Relaxed point defects in TlAc3O3 (C2/m)

Each is one defect in a periodic cell, named by the atoms that it adds and removes. Nearby atoms may have rearranged, and its site needn't be the most stable one. Unless it was free, the lattice is the bulk crystal's, which may come from another functional.

One O vacancy (Ac30O29Tl10), relaxed in r2SCAN+rVV10:
69
Lattice="6.9361 0 -10.9757 -0.7112 10.4058 -10.9506 0.7112 10.4058 10.9506" pbc="T T T"
Ac 5.37 12.451 -17.604
Ac 5.499 8.316 -17.548
O 5.388 10.391 -16.24
Ac 3.709 10.379 -14.268
Tl 6.436 4.169 -12.682
Tl 6.426 8.315 -12.685
Tl 6.437 12.464 -12.68
Tl 6.431 16.665 -12.716
O 2.875 10.41 -12.016
Ac 1.601 8.316 -11.691
Ac 1.595 12.477 -11.665
Ac 4.6 6.237 -10.297
Ac 4.6 10.395 -10.297
Ac 4.592 14.563 -10.284
O 3.317 4.157 -9.93
O 3.314 8.316 -9.928
O 3.316 12.475 -9.93
O 3.303 16.656 -9.927
Tl -0.295 10.355 -9.244
Ac 2.456 4.171 -7.697
Ac 2.494 8.315 -7.691
Ac 2.456 12.46 -7.696
Ac 2.348 16.511 -7.742
O 3.776 2.089 -7.595
O 3.784 6.228 -7.59
O 3.784 10.404 -7.589
O 3.774 14.543 -7.593
Ac 6.08 14.586 -6.654
Ac 6.056 6.222 -6.632
Ac 6.057 10.41 -6.634
O 0.879 4.147 -5.674
O 0.892 8.316 -5.668
O 0.88 12.483 -5.673
O 0.838 16.579 -5.714
O 6.004 4.12 -5.319
O 6.058 8.317 -5.328
O 6.002 12.511 -5.32
O 6.1 16.646 -5.291
Ac 0.846 6.218 -4.318
Ac 0.844 10.412 -4.316
Ac 0.798 14.547 -4.321
O 3.104 2.057 -3.412
O 3.146 6.231 -3.419
O 3.145 10.399 -3.418
O 3.104 14.575 -3.413
Ac 4.43 4.135 -3.3
Ac 4.474 8.315 -3.318
Ac 4.428 12.495 -3.301
Ac 4.422 16.659 -3.318
O 3.067 18.722 -3.251
Tl 7.142 10.371 -1.766
O 3.588 4.147 -1.06
O 3.573 8.315 -1.093
O 3.589 12.484 -1.061
O 3.587 16.628 -1.067
Ac 2.312 6.24 -0.735
Ac 2.312 10.391 -0.734
Ac 2.308 14.561 -0.715
Ac 5.33 8.316 0.576
Ac 5.304 12.474 0.666
O 4.015 10.381 1.024
Tl 0.473 4.158 1.678
Tl 0.494 8.315 1.687
Tl 0.474 12.476 1.677
Tl 0.419 16.681 1.706
Ac 3.06 10.528 3.208
O 1.549 10.459 5.237
Ac 1.62 8.316 6.496
Ac 1.508 12.49 6.63
